Relaxed structures from a DFT study of AlMe2Cl adsorbed on hydroxylated monoclinic HfO2(001), with 7.6 bridging OH per nm²

They can include metastable forms and reference structures, such as a clean host or a free molecule. Learned potentials proposed many of the starting structures, and made any amorphous part.

A slab (AlC2ClH22Hf32O72), relaxed in r2SCAN+rVV10 with the first 36 atoms held:
130
Lattice="10.179 0 0 0 10.3684 0 0 0 32" pbc="T T F"
H 3.292 1.962 5
H 8.381 1.962 5.001
H 3.289 7.146 5
H 8.379 7.145 5
O 3.831 1.323 5.473
O 8.92 1.323 5.473
O 3.829 6.508 5.472
O 8.919 6.507 5.472
H 0.565 0.193 5.641
H 5.654 0.192 5.641
H 0.564 5.377 5.64
H 5.653 5.374 5.643
O 4.339 3.885 5.775
O 9.429 3.885 5.775
O 4.34 9.069 5.774
O 9.429 9.069 5.774
O 1.188 0.791 6.1
O 6.277 0.791 6.099
O 1.187 5.975 6.099
O 6.276 5.973 6.1
Hf 2.993 4.966 6.691
Hf 8.083 4.966 6.691
Hf 2.994 10.15 6.691
Hf 8.083 10.15 6.691
Hf 5.069 2.405 6.925
Hf 10.159 2.406 6.925
Hf 5.069 7.59 6.924
Hf 10.158 7.59 6.924
O 1.733 3.438 7.218
O 6.823 3.437 7.218
O 1.733 8.621 7.218
O 6.823 8.621 7.218
O 3.591 1.225 8.029
O 8.681 1.225 8.029
O 3.591 6.409 8.028
O 8.681 6.409 8.028
O 4.034 3.886 8.307
O 9.124 3.886 8.309
O 4.032 9.073 8.315
O 9.128 9.073 8.309
O 0.817 1.644 8.838
O 5.897 1.65 8.841
O 0.813 6.83 8.834
O 5.903 6.833 8.837
Hf 2.467 2.77 9.204
Hf 7.553 2.77 9.198
Hf 2.458 7.961 9.204
Hf 7.554 7.958 9.2
Hf 4.701 5.399 9.649
Hf 9.785 5.401 9.65
Hf 4.697 0.217 9.661
Hf 9.798 0.214 9.659
O 1.297 4.256 9.938
O 6.391 4.262 9.936
O 6.395 9.46 9.925
O 1.307 9.451 9.957
O 3.12 1.327 10.627
O 8.223 1.327 10.599
O 3.128 6.511 10.591
O 8.218 6.511 10.593
O 3.623 3.83 10.864
O 8.707 3.838 10.873
O 3.621 9.029 10.884
O 8.72 9.021 10.865
O 0.362 0.898 11.549
O 5.442 0.888 11.543
O 0.365 6.083 11.518
O 5.438 6.07 11.531
Hf 7.136 4.94 11.815
Hf 2.063 4.957 11.794
Hf 2.067 10.14 11.849
Hf 7.147 10.125 11.81
Hf 4.284 2.391 12.289
Hf 9.351 2.389 12.267
Hf 4.296 7.591 12.264
Hf 9.385 7.578 12.26
O 0.842 3.519 12.619
O 5.942 3.495 12.614
O 5.987 8.643 12.561
O 0.899 8.659 12.602
O 7.778 1.27 13.168
O 2.714 6.477 13.158
O 7.811 6.451 13.156
O 2.691 1.294 13.26
O 8.248 3.933 13.438
O 3.164 3.964 13.4
O 8.277 9.12 13.417
O 3.212 9.175 13.474
O 5.003 6.945 14.238
O 10.101 6.915 14.243
O 4.973 1.774 14.276
O 10.063 1.763 14.251
Hf 1.63 2.797 14.482
Hf 1.691 7.915 14.518
Hf 6.785 7.92 14.5
Hf 6.754 2.766 14.566
Hf 8.809 0.212 14.78
Hf 3.763 5.396 14.755
Hf 8.835 5.387 14.785
Hf 3.771 0.237 14.893
O 5.614 9.584 15.157
O 0.482 4.41 15.343
O 5.604 4.445 15.299
O 0.44 9.531 15.263
O 7.508 1.321 15.723
H 1.13 5.086 15.663
H 6.222 5.067 15.74
O 2.367 6.406 15.703
O 7.493 6.473 15.706
H 1.045 10.165 15.697
O 2.152 1.246 15.814
O 2.992 3.746 15.832
H 6.156 10.103 15.78
O 2.925 8.969 15.936
O 8.017 3.855 16
O 7.968 9.032 15.977
H 8.514 3.202 16.497
H 8.483 8.412 16.499
H 2.858 3.689 16.787
H 3.147 8.577 16.782
Cl 4.497 0.819 17.494
Al 2.279 1.256 17.628
H 1.281 9.206 18.021
H 1.151 3.576 18.132
H 0.126 0.111 18.372
C 1.189 10.21 18.438
C 1.99 2.992 18.528
H 2.844 3.673 18.625
H 1.405 10.138 19.509
H 1.714 2.746 19.559

A slab (AlC2ClH22Hf32O72), relaxed in r2SCAN+rVV10 with the first 36 atoms held:
130
Lattice="10.179 0 0 0 10.3684 0 0 0 32" pbc="T T F"
H 3.292 1.962 5
H 8.381 1.962 5.001
H 3.289 7.146 5
H 8.379 7.145 5
O 3.831 1.323 5.473
O 8.92 1.323 5.473
O 3.829 6.508 5.472
O 8.919 6.507 5.472
H 0.565 0.193 5.641
H 5.654 0.192 5.641
H 0.564 5.377 5.64
H 5.653 5.374 5.643
O 4.339 3.885 5.775
O 9.429 3.885 5.775
O 4.34 9.069 5.774
O 9.429 9.069 5.774
O 1.188 0.791 6.1
O 6.277 0.791 6.099
O 1.187 5.975 6.099
O 6.276 5.973 6.1
Hf 2.993 4.966 6.691
Hf 8.083 4.966 6.691
Hf 2.994 10.15 6.691
Hf 8.083 10.15 6.691
Hf 5.069 2.405 6.925
Hf 10.159 2.406 6.925
Hf 5.069 7.59 6.924
Hf 10.158 7.59 6.924
O 1.733 3.438 7.218
O 6.823 3.437 7.218
O 1.733 8.621 7.218
O 6.823 8.621 7.218
O 3.591 1.225 8.029
O 8.681 1.225 8.029
O 3.591 6.409 8.028
O 8.681 6.409 8.028
O 4.034 3.886 8.307
O 9.124 3.886 8.309
O 4.032 9.073 8.315
O 9.128 9.073 8.309
O 0.817 1.644 8.838
O 5.897 1.65 8.841
O 0.813 6.83 8.834
O 5.903 6.833 8.837
Hf 2.467 2.77 9.204
Hf 7.553 2.77 9.198
Hf 2.458 7.961 9.204
Hf 7.554 7.958 9.2
Hf 4.701 5.399 9.649
Hf 9.785 5.401 9.65
Hf 4.697 0.217 9.661
Hf 9.798 0.214 9.659
O 1.297 4.256 9.938
O 6.391 4.262 9.936
O 6.395 9.46 9.925
O 1.307 9.451 9.957
O 3.12 1.327 10.627
O 8.224 1.327 10.599
O 3.128 6.512 10.59
O 8.219 6.511 10.593
O 3.624 3.83 10.864
O 8.708 3.838 10.873
O 3.622 9.029 10.884
O 8.72 9.021 10.865
O 0.363 0.899 11.549
O 5.442 0.889 11.543
O 0.365 6.084 11.517
O 5.438 6.07 11.531
Hf 7.137 4.94 11.815
Hf 2.063 4.958 11.794
Hf 2.067 10.141 11.849
Hf 7.147 10.126 11.81
Hf 4.285 2.391 12.289
Hf 9.351 2.389 12.267
Hf 4.296 7.591 12.264
Hf 9.386 7.579 12.26
O 0.843 3.52 12.619
O 5.943 3.495 12.615
O 5.988 8.644 12.561
O 0.899 8.66 12.603
O 7.779 1.27 13.168
O 2.715 6.477 13.158
O 7.812 6.451 13.156
O 2.691 1.294 13.26
O 8.248 3.933 13.439
O 3.165 3.964 13.4
O 8.278 9.121 13.417
O 3.212 9.176 13.474
O 5.004 6.944 14.237
O 10.102 6.915 14.244
O 4.974 1.774 14.276
O 10.064 1.763 14.25
Hf 1.63 2.798 14.482
Hf 1.692 7.916 14.519
Hf 6.786 7.921 14.5
Hf 6.754 2.767 14.566
Hf 8.81 0.212 14.78
Hf 3.764 5.396 14.755
Hf 8.835 5.387 14.786
Hf 3.771 0.238 14.893
O 5.613 9.582 15.159
O 0.483 4.411 15.343
O 5.605 4.446 15.299
O 0.441 9.532 15.263
O 7.509 1.322 15.723
H 1.131 5.086 15.665
H 6.223 5.067 15.739
O 2.37 6.407 15.703
O 7.493 6.474 15.706
H 1.046 10.164 15.7
O 2.153 1.246 15.814
O 2.993 3.746 15.832
H 6.154 10.1 15.784
O 2.923 8.972 15.939
O 8.018 3.856 16
O 7.969 9.032 15.977
H 8.514 3.202 16.497
H 8.483 8.413 16.5
H 2.861 3.687 16.787
H 3.16 8.568 16.774
Cl 4.5 0.822 17.493
Al 2.282 1.258 17.628
H 1.285 9.21 18.024
H 1.149 3.575 18.138
H 0.129 0.114 18.376
C 1.192 10.214 18.441
C 1.994 2.995 18.529
H 2.845 3.68 18.623
H 1.409 10.144 19.512
H 1.724 2.744 19.561

A slab (AlC2ClH22Hf32O72), relaxed in r2SCAN+rVV10 with the first 36 atoms held:
130
Lattice="10.179 0 0 0 10.3684 0 0 0 32" pbc="T T F"
H 3.292 1.962 5
H 8.381 1.962 5.001
H 3.289 7.146 5
H 8.379 7.145 5
O 3.831 1.323 5.473
O 8.92 1.323 5.473
O 3.829 6.508 5.472
O 8.919 6.507 5.472
H 0.565 0.193 5.641
H 5.654 0.192 5.641
H 0.564 5.377 5.64
H 5.653 5.374 5.643
O 4.339 3.885 5.775
O 9.429 3.885 5.775
O 4.34 9.069 5.774
O 9.429 9.069 5.774
O 1.188 0.791 6.1
O 6.277 0.791 6.099
O 1.187 5.975 6.099
O 6.276 5.973 6.1
Hf 2.993 4.966 6.691
Hf 8.083 4.966 6.691
Hf 2.994 10.15 6.691
Hf 8.083 10.15 6.691
Hf 5.069 2.405 6.925
Hf 10.159 2.406 6.925
Hf 5.069 7.59 6.924
Hf 10.158 7.59 6.924
O 1.733 3.438 7.218
O 6.823 3.437 7.218
O 1.733 8.621 7.218
O 6.823 8.621 7.218
O 3.591 1.225 8.029
O 8.681 1.225 8.029
O 3.591 6.409 8.028
O 8.681 6.409 8.028
O 4.034 3.886 8.307
O 9.124 3.886 8.309
O 4.032 9.073 8.315
O 9.129 9.073 8.308
O 0.817 1.644 8.838
O 5.897 1.651 8.842
O 0.813 6.83 8.834
O 5.902 6.834 8.837
Hf 2.467 2.77 9.204
Hf 7.553 2.769 9.198
Hf 2.458 7.961 9.204
Hf 7.554 7.958 9.199
Hf 4.701 5.399 9.649
Hf 9.785 5.401 9.65
Hf 4.697 0.218 9.661
Hf 9.799 0.214 9.659
O 1.296 4.256 9.939
O 6.392 4.263 9.934
O 6.396 9.461 9.923
O 1.308 9.451 9.957
O 3.119 1.328 10.628
O 8.224 1.327 10.598
O 3.127 6.512 10.591
O 8.219 6.511 10.593
O 3.623 3.832 10.865
O 8.708 3.837 10.873
O 3.621 9.03 10.885
O 8.72 9.021 10.864
O 0.363 0.897 11.55
O 5.441 0.887 11.544
O 0.364 6.082 11.519
O 5.438 6.068 11.53
Hf 7.137 4.941 11.814
Hf 2.062 4.957 11.796
Hf 2.068 10.14 11.849
Hf 7.146 10.125 11.809
Hf 4.285 2.393 12.288
Hf 9.35 2.388 12.266
Hf 4.295 7.589 12.263
Hf 9.386 7.58 12.26
O 0.844 3.517 12.621
O 5.944 3.496 12.611
O 5.989 8.638 12.555
O 0.903 8.658 12.602
O 7.777 1.27 13.166
O 2.713 6.477 13.159
O 7.812 6.45 13.155
O 2.69 1.292 13.264
O 8.248 3.933 13.438
O 3.163 3.964 13.404
O 8.276 9.12 13.413
O 3.218 9.171 13.479
O 5.002 6.942 14.236
O 10.098 6.921 14.245
O 4.972 1.781 14.268
O 10.064 1.76 14.251
Hf 1.628 2.796 14.486
Hf 1.692 7.918 14.521
Hf 6.783 7.918 14.495
Hf 6.752 2.77 14.565
Hf 8.805 0.211 14.777
Hf 3.758 5.398 14.759
Hf 8.835 5.388 14.785
Hf 3.778 0.239 14.888
O 5.625 9.593 15.136
O 0.481 4.41 15.34
O 5.601 4.446 15.3
O 0.44 9.542 15.259
H 1.057 10.208 15.635
O 7.51 1.326 15.722
H 1.13 5.091 15.654
H 6.219 5.067 15.741
O 2.348 6.397 15.699
O 7.492 6.474 15.705
O 2.147 1.234 15.822
O 2.989 3.741 15.837
H 6.159 10.105 15.772
O 2.941 8.966 15.93
O 8.015 3.859 16
O 7.968 9.03 15.974
H 8.512 3.201 16.492
H 8.474 8.402 16.494
H 2.845 3.697 16.791
H 2.948 8.733 16.861
Cl 4.556 0.902 17.439
Al 2.325 1.24 17.634
H 0.836 9.454 17.834
H 1.089 3.506 18.114
C 1.946 2.961 18.527
C 1.464 10.06 18.492
H 2.77 3.678 18.624
H 2.201 9.383 18.94
H 0.825 0.021 19.318
H 1.671 2.715 19.558

A slab (AlC2ClH22Hf32O72), relaxed in r2SCAN+rVV10 with the first 36 atoms held:
130
Lattice="10.179 0 0 0 10.3684 0 0 0 32" pbc="T T F"
H 3.292 1.962 5
H 8.381 1.962 5.001
H 3.289 7.146 5
H 8.379 7.145 5
O 3.831 1.323 5.473
O 8.92 1.323 5.473
O 3.829 6.508 5.472
O 8.919 6.507 5.472
H 0.565 0.193 5.641
H 5.654 0.192 5.641
H 0.564 5.377 5.64
H 5.653 5.374 5.643
O 4.339 3.885 5.775
O 9.429 3.885 5.775
O 4.34 9.069 5.774
O 9.429 9.069 5.774
O 1.188 0.791 6.1
O 6.277 0.791 6.099
O 1.187 5.975 6.099
O 6.276 5.973 6.1
Hf 2.993 4.966 6.691
Hf 8.083 4.966 6.691
Hf 2.994 10.15 6.691
Hf 8.083 10.15 6.691
Hf 5.069 2.405 6.925
Hf 10.159 2.406 6.925
Hf 5.069 7.59 6.924
Hf 10.158 7.59 6.924
O 1.733 3.438 7.218
O 6.823 3.437 7.218
O 1.733 8.621 7.218
O 6.823 8.621 7.218
O 3.591 1.225 8.029
O 8.681 1.225 8.029
O 3.591 6.409 8.028
O 8.681 6.409 8.028
O 4.033 3.887 8.316
O 9.125 3.889 8.313
O 4.034 9.069 8.307
O 9.124 9.07 8.306
O 0.813 1.649 8.837
O 5.906 1.641 8.828
O 0.812 6.832 8.841
O 5.906 6.824 8.833
Hf 2.46 2.777 9.207
Hf 7.552 2.772 9.199
Hf 2.464 7.957 9.201
Hf 7.556 7.951 9.199
Hf 4.694 0.219 9.65
Hf 9.79 0.214 9.648
Hf 4.7 5.402 9.655
Hf 9.797 5.398 9.665
O 6.389 4.262 9.945
O 1.302 9.449 9.937
O 6.38 9.434 9.939
O 1.307 4.268 9.951
O 3.125 1.329 10.6
O 8.221 1.325 10.584
O 3.13 6.512 10.603
O 8.215 6.508 10.62
O 3.626 3.843 10.89
O 8.713 3.84 10.873
O 3.622 9.022 10.87
O 8.708 9.016 10.859
O 0.357 0.894 11.531
O 5.453 0.909 11.51
O 5.455 6.093 11.531
O 0.358 6.072 11.55
Hf 7.135 4.943 11.821
Hf 2.079 4.959 11.846
Hf 2.054 10.13 11.816
Hf 7.147 10.141 11.79
Hf 4.279 2.391 12.276
Hf 9.407 2.413 12.258
Hf 4.274 7.576 12.275
Hf 9.36 7.57 12.275
O 0.902 3.494 12.609
O 5.971 3.472 12.595
O 0.841 8.677 12.599
O 5.935 8.717 12.639
O 7.829 1.28 13.139
O 2.7 1.286 13.173
O 2.719 6.48 13.187
O 7.746 6.463 13.238
O 8.282 3.963 13.428
O 3.152 9.135 13.418
O 8.255 9.135 13.399
O 3.203 3.973 13.489
O 5.029 1.672 14.214
O 10.091 1.793 14.259
O 5.002 6.943 14.252
O 10.024 6.946 14.258
Hf 6.782 2.698 14.486
Hf 1.694 2.774 14.549
Hf 1.638 7.94 14.528
Hf 6.74 7.984 14.5
Hf 8.873 0.213 14.741
Hf 3.737 0.186 14.789
Hf 8.811 5.38 14.807
Hf 3.74 5.439 14.908
O 5.539 4.244 15.234
O 0.439 4.427 15.281
O 0.529 9.638 15.282
O 5.575 9.583 15.358
H 1.073 5.111 15.632
O 7.498 1.242 15.696
O 2.402 1.28 15.718
O 2.197 6.412 15.669
H 1.152 10.264 15.714
H 6.22 10.256 15.677
O 8.093 8.974 15.84
O 7.434 6.476 15.873
O 2.947 8.955 15.948
O 2.855 3.845 16.028
O 7.972 3.813 15.953
H 6.014 4.608 15.992
H 3.441 8.357 16.52
H 3.339 3.233 16.587
H 8.421 3.237 16.575
H 7.947 8.909 16.792
Cl 4.703 6.266 17.385
Al 6.969 6.526 17.633
H 6.489 9.102 18.112
H 7.179 4.088 18.51
H 8.751 4.881 18.528
C 7.078 8.281 18.531
C 7.679 5.042 18.692
H 8.09 8.653 18.735
H 6.647 8.091 19.521
H 7.561 5.268 19.756
